Relaxed surfaces of TlTeCu18Au6 (Pmmm)

Miller indices refer to the conventional cell with roughly a = 3.8 Å, b = 3.7 Å, c = 53.6 Å. A slab's termination, or an adsorbate's site, needn't be the most stable one. Unless it was free, the lattice is the bulk crystal's, which may come from another functional.

A (012) slab (36 Au, 108 Cu, 6 Te and 6 Tl atoms), relaxed in r2SCAN with the first 100 atoms held:
156
Lattice="3.7523 0 0 0 54.3147 0 0 0 30.1669" pbc="T T F"
Au 0 6.479 11.411
Au 0 33.606 11.406
Cu 1.876 21.497 11.611
Cu 1.876 8.32 11.666
Cu 1.876 35.448 11.662
Au 0 10.16 11.922
Cu 0 23.337 11.866
Au 0 37.292 11.918
Cu 1.876 25.095 12.11
Cu 1.876 12.005 12.178
Cu 1.876 39.137 12.175
Tl 1.876 0.257 12.433
Au 0 13.849 12.434
Au 0 40.98 12.431
Cu 1.876 15.692 12.691
Cu 1.876 42.824 12.687
Cu 1.876 29.734 12.755
Au 0 17.537 12.947
Au 0 44.669 12.943
Cu 0 4.363 13.003
Cu 0 31.492 12.999
Cu 1.876 19.381 13.203
Cu 1.876 46.509 13.199
Cu 1.876 6.225 13.262
Cu 1.876 33.332 13.255
Cu 0 8.062 13.517
Au 0 21.223 13.459
Cu 0 35.189 13.513
Au 0 48.35 13.455
Cu 1.876 23.069 13.715
Cu 1.876 50.209 13.713
Cu 1.876 9.902 13.773
Cu 1.876 37.032 13.769
Cu 0 11.748 14.029
Au 0 24.949 13.977
Cu 0 38.878 14.025
Te 0 52.014 13.964
Cu 1.876 13.591 14.285
Tl 1.876 27.157 14.283
Cu 1.876 40.723 14.282
Cu 0 15.437 14.542
Cu 0 42.567 14.538
Te 0 2.301 14.603
Au 0 29.365 14.59
Cu 1.876 17.282 14.798
Cu 1.876 44.413 14.794
Cu 1.876 4.106 14.854
Cu 1.876 31.246 14.851
Cu 0 46.252 15.05
Au 0 5.965 15.112
Cu 0 19.126 15.054
Au 0 33.092 15.108
Cu 1.876 20.983 15.312
Cu 1.876 48.089 15.305
Cu 1.876 7.806 15.368
Cu 1.876 34.934 15.364
Au 0 9.646 15.624
Cu 0 22.823 15.568
Au 0 36.778 15.62
Cu 0 49.951 15.564
Cu 1.876 24.58 15.812
Cu 1.876 11.491 15.88
Cu 1.876 38.623 15.876
Au 0 13.334 16.136
Au 0 40.466 16.132
Tl 1.876 54.058 16.134
Cu 1.876 15.178 16.392
Cu 1.876 42.31 16.389
Cu 1.876 29.22 16.457
Au 0 17.023 16.648
Au 0 44.155 16.645
Cu 0 3.849 16.705
Cu 0 30.978 16.701
Cu 1.876 18.867 16.905
Cu 1.876 45.994 16.9
Cu 1.876 5.711 16.963
Cu 1.876 32.817 16.956
Cu 0 7.548 17.219
Au 0 20.709 17.161
Cu 0 34.675 17.214
Au 0 47.836 17.156
Cu 1.876 22.555 17.417
Cu 1.876 49.695 17.415
Cu 1.876 9.387 17.474
Cu 1.876 36.518 17.47
Cu 0 11.234 17.731
Au 0 24.435 17.678
Cu 0 38.364 17.727
Te 0 51.499 17.665
Cu 1.876 13.077 17.987
Tl 1.876 26.643 17.985
Cu 1.876 40.209 17.983
Cu 0 14.923 18.243
Cu 0 42.053 18.239
Au 0 28.851 18.292
Cu 1.876 16.768 18.5
Cu 1.876 43.899 18.496
Cu 1.876 30.732 18.553
Cu 0 18.612 18.756
Cu 0 45.738 18.751
Te 0 4.25 6.511
Cu 1.876 5.637 7.323
Au 0 7.302 7.691
Cu 1.876 9.003 8.082
Au 0 10.786 8.215
Cu 1.876 12.576 8.59
Au 0 14.416 8.73
Cu 0 4.987 9.072
Cu 1.876 16.225 9.112
Au 0 18.076 9.25
Cu 1.876 6.862 9.557
Cu 1.876 19.899 9.629
Cu 0 8.664 9.834
Au 0 21.75 9.762
Cu 1.876 10.508 10.086
Cu 1.876 23.578 10.15
Cu 0 12.307 10.328
Au 0 25.483 10.369
Tl 1.876 27.699 10.399
Cu 1.876 14.139 10.581
Te 0 2.984 10.732
Cu 0 15.967 10.839
Au 0 29.839 10.974
Cu 1.876 4.698 11.053
Cu 1.876 17.81 11.095
Cu 0 19.646 11.35
Cu 1.876 31.735 11.285
Au 0 32.601 18.79
Cu 1.876 20.451 18.95
Cu 1.876 47.617 19.006
Cu 1.876 34.427 19.078
Cu 0 22.233 19.211
Au 0 36.264 19.324
Cu 1.876 23.825 19.422
Cu 0 49.491 19.415
Cu 1.876 38.105 19.583
Au 0 39.945 19.84
Cu 1.876 28.973 20.14
Cu 1.876 41.777 20.099
Au 0 43.604 20.346
Tl 1.876 52.348 20.295
Cu 0 30.566 20.352
Cu 1.876 45.421 20.527
Cu 1.876 32.329 20.584
Au 0 47.244 20.804
Cu 0 34.168 20.853
Cu 1.876 36.017 21.107
Cu 1.876 49.05 21.265
Cu 0 37.852 21.369
Cu 1.876 39.687 21.622
Cu 0 41.526 21.89
Cu 1.876 43.378 22.142
Te 0 50.515 22.291
Cu 0 45.127 22.418
Cu 1.876 46.653 22.66
Cu 0 48.116 23.154

A (103) slab (36 Au, 108 Cu, 6 Te and 6 Tl atoms), relaxed in r2SCAN with the first 59 atoms held:
156
Lattice="3.7371 0 0 0 54.9631 0 0 0 25.2658" pbc="T T F"
Cu 0 19.797 10.644
Au 0 10.3 10.715
Cu 1.869 37.755 10.72
Cu 1.869 47.25 10.65
Tl 1.869 0.384 10.873
Cu 1.869 17.977 11.025
Au 0 45.431 11.031
Cu 1.869 8.482 11.095
Cu 0 35.935 11.101
Au 0 25.684 11.329
Cu 0 16.152 11.407
Cu 1.869 43.608 11.412
Au 0 6.663 11.476
Cu 1.869 34.097 11.486
Cu 1.869 23.836 11.716
Cu 0 51.29 11.722
Cu 1.869 14.33 11.788
Au 0 41.786 11.794
Cu 1.869 4.826 11.86
Cu 0 32.29 11.864
Au 0 22.001 12.1
Cu 1.869 49.449 12.107
Te 0 3.043 12.233
Cu 0 12.508 12.169
Cu 1.869 30.543 12.229
Cu 1.869 39.962 12.175
Cu 1.869 20.183 12.48
Cu 0 47.633 12.487
Cu 1.869 10.684 12.551
Au 0 38.141 12.556
Tl 0 28.25 12.709
Cu 0 8.867 12.931
Au 0 18.359 12.862
Cu 1.869 36.317 12.938
Cu 1.869 45.817 12.867
Cu 1.869 16.538 13.243
Cu 1.869 25.957 13.189
Cu 0 43.992 13.249
Te 0 53.458 13.185
Cu 1.869 7.051 13.311
Au 0 34.499 13.318
Au 0 14.714 13.625
Cu 0 24.21 13.554
Cu 1.869 42.17 13.63
Cu 1.869 51.674 13.558
Cu 0 5.21 13.696
Cu 1.869 32.664 13.702
Cu 1.869 22.403 13.933
Au 0 49.837 13.942
Cu 1.869 12.892 14.006
Cu 0 40.348 14.011
Au 0 30.816 14.089
Cu 0 20.565 14.317
Cu 1.869 48.018 14.323
Au 0 11.069 14.387
Cu 1.869 38.523 14.393
Tl 1.869 1.153 14.545
Cu 1.869 18.746 14.698
Au 0 46.2 14.704
Tl 1.869 54.764 7.067
Cu 1.869 16.917 7.509
Au 0 44.665 7.454
Cu 0 35.101 7.6
Cu 1.869 7.761 7.739
Au 0 24.833 7.78
Au 0 5.966 7.874
Cu 0 15.335 7.858
Cu 1.869 33.317 7.941
Cu 1.869 42.883 7.909
Te 0 2.359 8.117
Au 0 41.028 8.142
Cu 0 50.18 8.096
Cu 1.869 13.59 8.197
Cu 1.869 23.061 8.202
Cu 1.869 4.12 8.251
Cu 0 31.575 8.294
Au 0 21.236 8.435
Cu 1.869 48.563 8.51
Cu 0 11.773 8.559
Cu 1.869 29.909 8.607
Cu 1.869 39.24 8.634
Tl 0 27.575 8.729
Au 0 37.413 8.815
Cu 0 46.919 8.775
Cu 1.869 9.972 8.87
Cu 1.869 19.453 8.868
Te 0 52.566 9.031
Au 0 17.666 9.098
Cu 0 8.215 9.222
Cu 1.869 35.605 9.23
Cu 1.869 45.151 9.164
Cu 1.869 25.252 9.538
Cu 1.869 15.781 9.647
Cu 0 43.229 9.601
Cu 1.869 6.249 9.687
Au 0 33.742 9.7
Cu 1.869 50.909 9.837
Cu 0 23.429 9.925
Cu 0 4.366 9.99
Au 0 13.927 9.985
Cu 1.869 41.4 9.967
Cu 1.869 31.893 10.078
Cu 1.869 12.107 10.32
Cu 1.869 21.602 10.273
Cu 0 39.568 10.341
Au 0 49.049 10.325
Au 0 29.994 10.42
Cu 1.869 9.294 14.741
Cu 0 36.726 14.78
Au 0 26.506 14.997
Au 0 7.497 15.087
Cu 0 16.936 15.077
Cu 1.869 34.908 15.143
Cu 1.869 44.386 15.088
Cu 1.869 24.608 15.34
Cu 1.869 15.102 15.45
Au 0 42.573 15.434
Cu 0 52.117 15.44
Cu 0 33.075 15.492
Cu 1.869 5.658 15.561
Au 0 22.758 15.718
Cu 1.869 50.193 15.727
Cu 0 13.277 15.819
Cu 1.869 40.722 15.774
Cu 1.869 31.25 15.88
Cu 1.869 20.897 16.187
Cu 0 48.258 16.206
Te 0 4.043 16.279
Cu 1.869 11.373 16.257
Au 0 38.844 16.328
Au 0 19.09 16.605
Cu 1.869 37.056 16.556
Cu 1.869 46.493 16.55
Cu 0 9.612 16.653
Tl 0 28.929 16.684
Cu 1.869 17.264 16.783
Cu 1.869 26.594 16.81
Cu 1.869 7.995 16.905
Cu 0 44.722 16.864
Au 0 35.271 16.979
Cu 0 24.926 17.123
Cu 1.869 33.445 17.213
Cu 1.869 42.917 17.222
Cu 1.869 52.247 17.235
Cu 0 6.377 17.321
Au 0 15.479 17.278
Te 0 53.909 17.426
Cu 1.869 13.632 17.514
Cu 1.869 23.185 17.477
Au 0 31.672 17.638
Cu 0 41.175 17.566
Au 0 50.468 17.562
Cu 1.869 48.69 17.694
Cu 0 21.402 17.819
Cu 1.869 39.593 17.916
Au 0 11.855 17.976
